Relaxed surfaces of AuAs4 (P21/c)

Miller indices refer to the conventional cell with roughly a = 5.5 Å, b = 5.5 Å, c = 7.7 Å, beta = 98.1°. A slab's termination, or an adsorbate's site, needn't be the most stable one. Unless it was free, the lattice is the bulk crystal's, which may come from another functional.

A (100) slab with O added as an adsorbate (16 As, 4 Au and 1 O atoms), relaxed in RPBE with the first 13 atoms held:
21
Lattice="5.5783 0 0 0 7.8207 0 0 0 25.2406" pbc="T T F"
Au 2.688 4.078 6.88
As 1.603 1.804 7.127
As 1.125 6.079 7.13
As 3.573 0.572 8.024
As 4.932 4.587 8.054
As 0.77 2.872 9.24
As 2.057 6.885 9.286
As 4.432 1.526 10.176
As 3.926 5.434 10.202
Au 2.781 3.302 11.336
Au 5.57 7.227 11.405
As 1.137 5.095 12.538
As 1.643 1.183 12.564
As 4.866 3.664 13.536
As 3.557 0.012 13.691
As 1.018 2.33 14.715
As 2.209 5.959 14.662
O 3.474 1.048 15.229
As 4.038 4.609 15.672
Au 0.076 6.565 15.928
As 5.01 1.13 16.276

A (100) slab with O added as an adsorbate (16 As, 4 Au and 1 O atoms), relaxed in RPBE with the first 13 atoms held:
21
Lattice="5.5783 0 0 0 7.8207 0 0 0 25.2406" pbc="T T F"
Au 2.688 4.078 6.88
As 1.603 1.804 7.127
As 1.125 6.079 7.13
As 3.573 0.572 8.024
As 4.932 4.587 8.054
As 0.77 2.872 9.24
As 2.057 6.885 9.286
As 4.432 1.526 10.176
As 3.926 5.434 10.202
Au 2.781 3.302 11.336
Au 5.57 7.227 11.405
As 1.137 5.095 12.538
As 1.643 1.183 12.564
As 4.902 3.714 13.458
As 3.582 7.67 13.519
As 0.75 2.146 14.732
As 2.265 5.881 14.656
As 4.268 1.022 15.654
As 4.396 4.839 15.77
Au 0.404 7.044 15.789
O 4.133 3.588 16.849

A (100) slab with O2H added as an adsorbate (16 As, 4 Au, 1 H and 2 O atoms), relaxed in RPBE with the first 13 atoms held:
23
Lattice="5.5783 0 0 0 7.8207 0 0 0 25.2406" pbc="T T F"
Au 2.688 4.078 6.88
As 1.603 1.804 7.127
As 1.125 6.079 7.13
As 3.573 0.572 8.024
As 4.932 4.587 8.054
As 0.77 2.872 9.24
As 2.057 6.885 9.286
As 4.432 1.526 10.176
As 3.926 5.434 10.202
Au 2.781 3.302 11.336
Au 5.57 7.227 11.405
As 1.137 5.095 12.538
As 1.643 1.183 12.564
As 3.577 0.017 13.551
As 5.001 3.697 13.83
As 2.268 6.058 14.592
As 1.128 1.988 14.818
Au 0.17 7.304 15.483
As 4.359 5.098 15.787
As 3.88 1.14 15.937
O 3.165 7.818 17.271
H 1.39 0.424 17.854
O 2.253 0.819 18.101

A (100) slab (16 As and 4 Au atoms), relaxed in RPBE with the first 13 atoms held:
20
Lattice="5.5783 0 0 0 7.8207 0 0 0 25.2406" pbc="T T F"
Au 2.688 4.078 6.88
As 1.603 1.804 7.127
As 1.125 6.079 7.13
As 3.573 0.572 8.024
As 4.932 4.587 8.054
As 0.77 2.872 9.24
As 2.057 6.885 9.286
As 4.432 1.526 10.176
As 3.926 5.434 10.202
Au 2.781 3.302 11.336
Au 5.57 7.227 11.405
As 1.137 5.095 12.538
As 1.643 1.183 12.564
As 4.85 3.647 13.454
As 3.564 7.666 13.504
As 0.785 2.143 14.716
As 2.152 5.943 14.681
As 4.392 0.913 15.618
As 3.93 4.465 15.607
Au 5.497 6.473 15.853
